Relaxed structures: Im-3m Na(110) on F-43m CdSe(110)

2 cells of Na(110) on 1 of CdSe(110), with [001] along [1-10]; the film is strained by +3.3% and +3.3% in the plane and −2.4% along its normal. The learned potential PET-MAD placed the film on the substrate, for up to three pairs of terminations. DFT then relaxed up to 6 Å on each side of the interface, with the rest of the substrate held and the rest of the film rigid, and the same atoms of each slab alone.

The interface (11 Cd, 8 Na and 11 Se atoms), relaxed in r2SCAN+rVV10:
30
Lattice="4.3211 0 0 0 6.1109 0 0 0 46.08" pbc="T T F"
Se 2.166 1.693 6.918
Cd 0.005 0.479 7.65
Cd 2.165 3.071 9.142
Se 0.004 4.598 9.312
Se 2.165 1.574 11.38
Cd 0.005 0.041 11.469
Cd 2.161 3.055 13.574
Se 0 4.583 13.574
Cd 0 0 15.735
Se 2.161 1.528 15.735
Cd 2.161 3.055 17.895
Se 0 4.583 17.895
Cd 0 0 20.056
Se 2.161 1.528 20.056
Cd 2.161 3.055 22.216
Se 0 4.583 22.216
Se 2.159 1.516 24.357
Cd 4.32 6.108 24.371
Cd 2.156 3.065 26.476
Se 4.317 4.598 26.539
Se 2.152 1.627 28.719
Cd 4.313 5.998 28.84
Na 4.313 3.107 29.787
Na 2.152 5.863 30.959
Na 2.158 2.585 33.449
Na 4.316 5.582 33.66
Na 4.316 2.571 36.54
Na 2.156 5.626 36.54
Na 2.156 2.575 39.424
Na 4.317 5.63 39.424

The slab of F-43m CdSe(110) alone (11 Cd and 11 Se atoms), relaxed in r2SCAN+rVV10:
22
Lattice="4.3211 0 0 0 6.1109 0 0 0 35.84" pbc="T T F"
Se 2.166 1.693 6.945
Cd 0.005 0.479 7.677
Cd 2.165 3.071 9.169
Se 0.004 4.598 9.339
Se 2.165 1.574 11.407
Cd 0.005 0.041 11.496
Cd 2.161 3.055 13.602
Se 0 4.583 13.602
Cd 0 0 15.762
Se 2.161 1.528 15.762
Cd 2.161 3.055 17.922
Se 0 4.583 17.922
Cd 0 0 20.083
Se 2.161 1.528 20.083
Cd 2.161 3.055 22.244
Se 0 4.583 22.244
Cd 0.003 0.047 24.346
Se 2.161 1.577 24.442
Se 4.318 4.607 26.502
Cd 2.158 3.083 26.673
Cd 4.317 0.492 28.155
Se 2.157 1.696 28.895

The strained slab of Im-3m Na(110) alone (8 Na atoms), relaxed in r2SCAN+rVV10:
8
Lattice="4.3211 0 0 0 6.1109 0 0 0 22.4" pbc="T T F"
Na 4.32 2.56 6.897
Na 2.162 5.615 6.897
Na 2.15 2.591 9.728
Na 4.313 5.639 9.728
Na 4.318 2.568 12.619
Na 2.157 5.624 12.619
Na 2.158 2.572 15.503
Na 4.318 5.628 15.503
